Relaxed structures: P-3m1 MgBr2(0001) on F-43m CdTe(110)

12 cells of MgBr2(0001) on 5 of CdTe(110), with [1-210] along [1-11]; the film is strained by +0.6% and −1.5% in the plane and +0.7% along its normal. The learned potential PET-MAD placed the film on the substrate, for up to three pairs of terminations. DFT then relaxed up to 6 Å on each side of the interface, with the rest of the substrate held and the rest of the film rigid, and the same atoms of each slab alone.

The interface (72 Br, 50 Cd, 36 Mg and 50 Te atoms), relaxed in r2SCAN+rVV10:
208
Lattice="-9.2304 6.5269 0 -4.6152 -13.0538 0 0 0 53.76" pbc="T T F"
Te -9.233 -8.013 6.786
Te -4.618 -8.013 6.786
Te -9.233 -1.486 6.786
Te -4.618 -1.486 6.786
Te -9.233 5.041 6.786
Cd -6.927 -9.321 7.592
Cd -11.542 -2.794 7.592
Cd -6.927 -2.794 7.592
Cd -2.311 -2.794 7.592
Cd -6.927 3.733 7.592
Cd -9.232 -6.595 9.206
Cd -4.616 -6.595 9.206
Cd -9.232 -0.068 9.206
Cd -4.616 -0.068 9.206
Cd -9.232 6.459 9.206
Te -11.541 -4.948 9.334
Te -6.926 -4.948 9.334
Te -2.31 -4.948 9.334
Te -6.926 1.578 9.334
Te -2.31 1.578 9.334
Cd -6.923 -9.79 11.596
Te -9.23 -8.159 11.596
Te -4.615 -8.159 11.596
Cd -11.538 -3.264 11.596
Cd -6.923 -3.264 11.596
Cd -2.308 -3.264 11.596
Te -9.23 -1.632 11.596
Te -4.615 -1.632 11.596
Cd -6.923 3.263 11.596
Te -9.23 4.895 11.596
Cd -9.23 -6.527 13.904
Cd -4.615 -6.527 13.904
Te -11.538 -4.895 13.904
Te -6.923 -4.895 13.904
Te -2.308 -4.895 13.904
Cd -9.23 0 13.904
Cd -4.615 0 13.904
Cd 0 0 13.904
Te -6.923 1.632 13.904
Te -2.308 1.632 13.904
Cd -6.923 -9.79 16.211
Te -9.23 -8.159 16.211
Te -4.615 -8.159 16.211
Cd -11.538 -3.264 16.211
Cd -6.923 -3.264 16.211
Cd -2.308 -3.264 16.211
Te -9.23 -1.632 16.211
Te -4.615 -1.632 16.211
Cd -6.923 3.263 16.211
Te -9.23 4.895 16.211
Cd -9.23 -6.527 18.519
Cd -4.615 -6.527 18.519
Te -11.538 -4.895 18.519
Te -6.923 -4.895 18.519
Te -2.308 -4.895 18.519
Cd -9.23 0 18.519
Cd -4.615 0 18.519
Cd 0 0 18.519
Te -6.923 1.632 18.519
Te -2.308 1.632 18.519
Cd -6.923 -9.79 20.827
Te -9.23 -8.159 20.827
Te -4.615 -8.159 20.827
Cd -11.538 -3.264 20.827
Cd -6.923 -3.264 20.827
Cd -2.308 -3.264 20.827
Te -9.23 -1.632 20.827
Te -4.615 -1.632 20.827
Cd -6.923 3.263 20.827
Te -9.23 4.895 20.827
Cd -9.23 -6.527 23.134
Cd -4.615 -6.527 23.134
Te -11.538 -4.895 23.134
Te -6.923 -4.895 23.134
Te -2.308 -4.895 23.134
Cd -9.23 0 23.134
Cd -4.615 0 23.134
Cd 0 0 23.134
Te -6.923 1.632 23.134
Te -2.308 1.632 23.134
Te -9.221 -8.201 25.41
Te -4.624 -8.205 25.409
Te -9.237 -1.705 25.379
Te -4.614 -1.677 25.401
Te -9.23 4.846 25.395
Cd -6.922 -9.873 25.529
Cd -11.554 -3.34 25.521
Cd -6.916 -3.329 25.503
Cd -2.307 -3.329 25.506
Cd -6.918 3.208 25.498
Cd -9.226 0.435 27.122
Cd -4.607 -12.612 27.168
Cd -9.223 -6.06 27.17
Cd -4.618 -6.06 27.168
Cd -4.63 0.457 27.169
Te -6.921 -11.308 27.936
Te -11.539 -4.754 27.937
Te -2.285 -4.766 27.902
Te -6.921 -4.719 27.925
Te -6.947 1.78 27.899
Br -3.656 -8.08 31.37
Br -10.173 -7.549 31.376
Br -13.289 -5.373 31.384
Br -3.301 -4.27 31.449
Br -9.776 -3.739 31.38
Br -6.324 -2.102 31.399
Br -2.885 -0.477 31.399
Br -9.412 0.077 31.355
Br -9.035 3.872 31.357
Br -7.108 -9.693 31.451
Br -6.713 -5.932 31.464
Br -5.91 1.704 31.455
Mg -6.219 -11.715 32.914
Mg -9.278 -9.53 32.95
Mg -12.37 -7.371 32.869
Mg -2.369 -6.278 32.889
Mg -8.909 -5.735 32.912
Mg -11.975 -3.556 32.861
Mg -1.979 -2.469 32.902
Mg -8.513 -1.922 32.879
Mg -5.053 -0.3 32.94
Mg -8.13 1.885 32.881
Mg -5.82 -7.912 32.957
Mg -5.452 -4.096 32.955
Br -4.905 -9.915 34.416
Br -4.53 -6.109 34.442
Br -11.098 -5.554 34.386
Br -7.637 -3.912 34.424
Br -4.157 -2.284 34.441
Br -10.699 -1.747 34.38
Br -0.695 -0.668 34.401
Br -7.257 -0.115 34.409
Br -3.761 1.51 34.447
Br -10.303 2.056 34.395
Br -6.869 3.704 34.406
Br -8.023 -7.719 34.453
Br -7.116 -9.734 37.724
Br -3.654 -8.102 37.724
Br -10.193 -7.558 37.724
Br -6.731 -5.926 37.724
Br -13.269 -5.383 37.724
Br -3.27 -4.295 37.724
Br -9.808 -3.751 37.724
Br -6.346 -2.119 37.724
Br -2.885 -0.487 37.724
Br -9.423 0.057 37.724
Br -5.962 1.688 37.724
Br -9.039 3.864 37.724
Mg -6.219 -11.729 39.228
Mg -9.296 -9.553 39.228
Mg -5.834 -7.922 39.228
Mg -12.373 -7.378 39.228
Mg -2.373 -6.29 39.228
Mg -8.911 -5.746 39.228
Mg -5.45 -4.114 39.228
Mg -11.988 -3.57 39.228
Mg -1.988 -2.483 39.228
Mg -8.527 -1.939 39.228
Mg -5.065 -0.307 39.228
Mg -8.142 1.869 39.228
Br -4.939 -9.918 40.733
Br -8.015 -7.743 40.733
Br -4.554 -6.111 40.733
Br -11.092 -5.567 40.733
Br -7.631 -3.935 40.733
Br -4.169 -2.304 40.733
Br -10.707 -1.76 40.733
Br -0.708 -0.672 40.733
Br -7.246 -0.128 40.733
Br -3.785 1.504 40.733
Br -10.323 2.048 40.733
Br -6.862 3.679 40.733
Br -7.127 -9.751 44.039
Br -3.666 -8.119 44.039
Br -10.204 -7.575 44.039
Br -6.742 -5.943 44.039
Br -13.281 -5.399 44.039
Br -3.281 -4.312 44.039
Br -9.819 -3.768 44.039
Br -6.358 -2.136 44.039
Br -2.896 -0.504 44.039
Br -9.435 0.04 44.039
Br -5.973 1.671 44.039
Br -9.05 3.847 44.039
Mg -6.234 -11.748 45.543
Mg -9.311 -9.572 45.543
Mg -5.849 -7.94 45.543
Mg -12.388 -7.396 45.543
Mg -2.388 -6.309 45.543
Mg -8.926 -5.765 45.543
Mg -5.465 -4.133 45.543
Mg -12.003 -3.589 45.543
Mg -2.003 -2.501 45.543
Mg -8.542 -1.957 45.543
Mg -5.08 -0.326 45.543
Mg -8.157 1.85 45.543
Br -4.952 -9.938 47.054
Br -8.029 -7.762 47.054
Br -4.568 -6.13 47.054
Br -11.106 -5.586 47.054
Br -7.644 -3.955 47.054
Br -4.183 -2.323 47.054
Br -10.721 -1.779 47.054
Br -0.722 -0.691 47.054
Br -7.26 -0.147 47.054
Br -3.799 1.485 47.054
Br -10.337 2.028 47.054
Br -6.875 3.66 47.054

The strained slab of P-3m1 MgBr2(0001) alone (72 Br and 36 Mg atoms), relaxed in r2SCAN+rVV10:
108
Lattice="-9.2304 6.5269 0 -4.6152 -13.0538 0 0 0 28.8" pbc="T T F"
Br -7.114 -9.738 6.584
Br -3.652 -8.106 6.58
Br -10.19 -7.564 6.583
Br -6.73 -5.932 6.581
Br -13.266 -5.386 6.582
Br -3.266 -4.299 6.58
Br -9.805 -3.756 6.58
Br -6.343 -2.123 6.583
Br -2.884 -0.491 6.583
Br -9.418 0.051 6.579
Br -5.959 1.684 6.584
Br -9.036 3.86 6.581
Mg -6.219 -11.733 8.092
Mg -9.296 -9.557 8.096
Mg -5.835 -7.924 8.093
Mg -12.373 -7.381 8.091
Mg -2.372 -6.293 8.088
Mg -8.913 -5.75 8.092
Mg -5.45 -4.119 8.088
Mg -11.988 -3.573 8.09
Mg -1.989 -2.487 8.091
Mg -8.527 -1.942 8.092
Mg -5.066 -0.312 8.095
Mg -8.139 1.865 8.085
Br -4.937 -9.925 9.596
Br -8.014 -7.749 9.597
Br -4.553 -6.12 9.592
Br -11.092 -5.574 9.595
Br -7.629 -3.945 9.595
Br -4.167 -2.314 9.597
Br -10.707 -1.766 9.594
Br -0.708 -0.68 9.595
Br -7.247 -0.136 9.596
Br -3.784 1.495 9.597
Br -10.321 2.04 9.593
Br -6.863 3.672 9.596
Br -7.131 -9.761 12.891
Br -3.67 -8.129 12.891
Br -10.208 -7.585 12.891
Br -6.747 -5.953 12.891
Br -13.285 -5.409 12.891
Br -3.285 -4.322 12.891
Br -9.824 -3.778 12.891
Br -6.362 -2.146 12.891
Br -2.901 -0.514 12.891
Br -9.439 0.03 12.891
Br -5.978 1.661 12.891
Br -9.055 3.837 12.891
Mg -6.235 -11.756 14.395
Mg -9.312 -9.58 14.395
Mg -5.85 -7.949 14.395
Mg -12.388 -7.405 14.395
Mg -2.389 -6.317 14.395
Mg -8.927 -5.773 14.395
Mg -5.466 -4.141 14.395
Mg -12.004 -3.597 14.395
Mg -2.004 -2.509 14.395
Mg -8.542 -1.966 14.395
Mg -5.081 -0.334 14.395
Mg -8.158 1.842 14.395
Br -4.954 -9.945 15.899
Br -8.031 -7.77 15.899
Br -4.57 -6.138 15.899
Br -11.108 -5.594 15.899
Br -7.647 -3.962 15.899
Br -4.185 -2.33 15.899
Br -10.723 -1.787 15.899
Br -0.724 -0.699 15.899
Br -7.262 -0.155 15.899
Br -3.8 1.477 15.899
Br -10.339 2.021 15.899
Br -6.877 3.653 15.899
Br -7.143 -9.778 19.206
Br -3.681 -8.146 19.206
Br -10.22 -7.602 19.206
Br -6.758 -5.97 19.206
Br -13.296 -5.426 19.206
Br -3.297 -4.338 19.206
Br -9.835 -3.795 19.206
Br -6.374 -2.163 19.206
Br -2.912 -0.531 19.206
Br -9.45 0.013 19.206
Br -5.989 1.644 19.206
Br -9.066 3.82 19.206
Mg -6.25 -11.774 20.71
Mg -9.327 -9.599 20.71
Mg -5.865 -7.967 20.71
Mg -12.403 -7.423 20.71
Mg -2.404 -6.335 20.71
Mg -8.942 -5.792 20.71
Mg -5.481 -4.16 20.71
Mg -12.019 -3.616 20.71
Mg -2.019 -2.528 20.71
Mg -8.557 -1.984 20.71
Mg -5.096 -0.352 20.71
Mg -8.173 1.823 20.71
Br -4.968 -9.964 22.221
Br -8.045 -7.789 22.221
Br -4.583 -6.157 22.221
Br -11.122 -5.613 22.221
Br -7.66 -3.981 22.221
Br -4.199 -2.35 22.221
Br -10.737 -1.806 22.221
Br -0.737 -0.718 22.221
Br -7.276 -0.174 22.221
Br -3.814 1.458 22.221
Br -10.352 2.002 22.221
Br -6.891 3.633 22.221
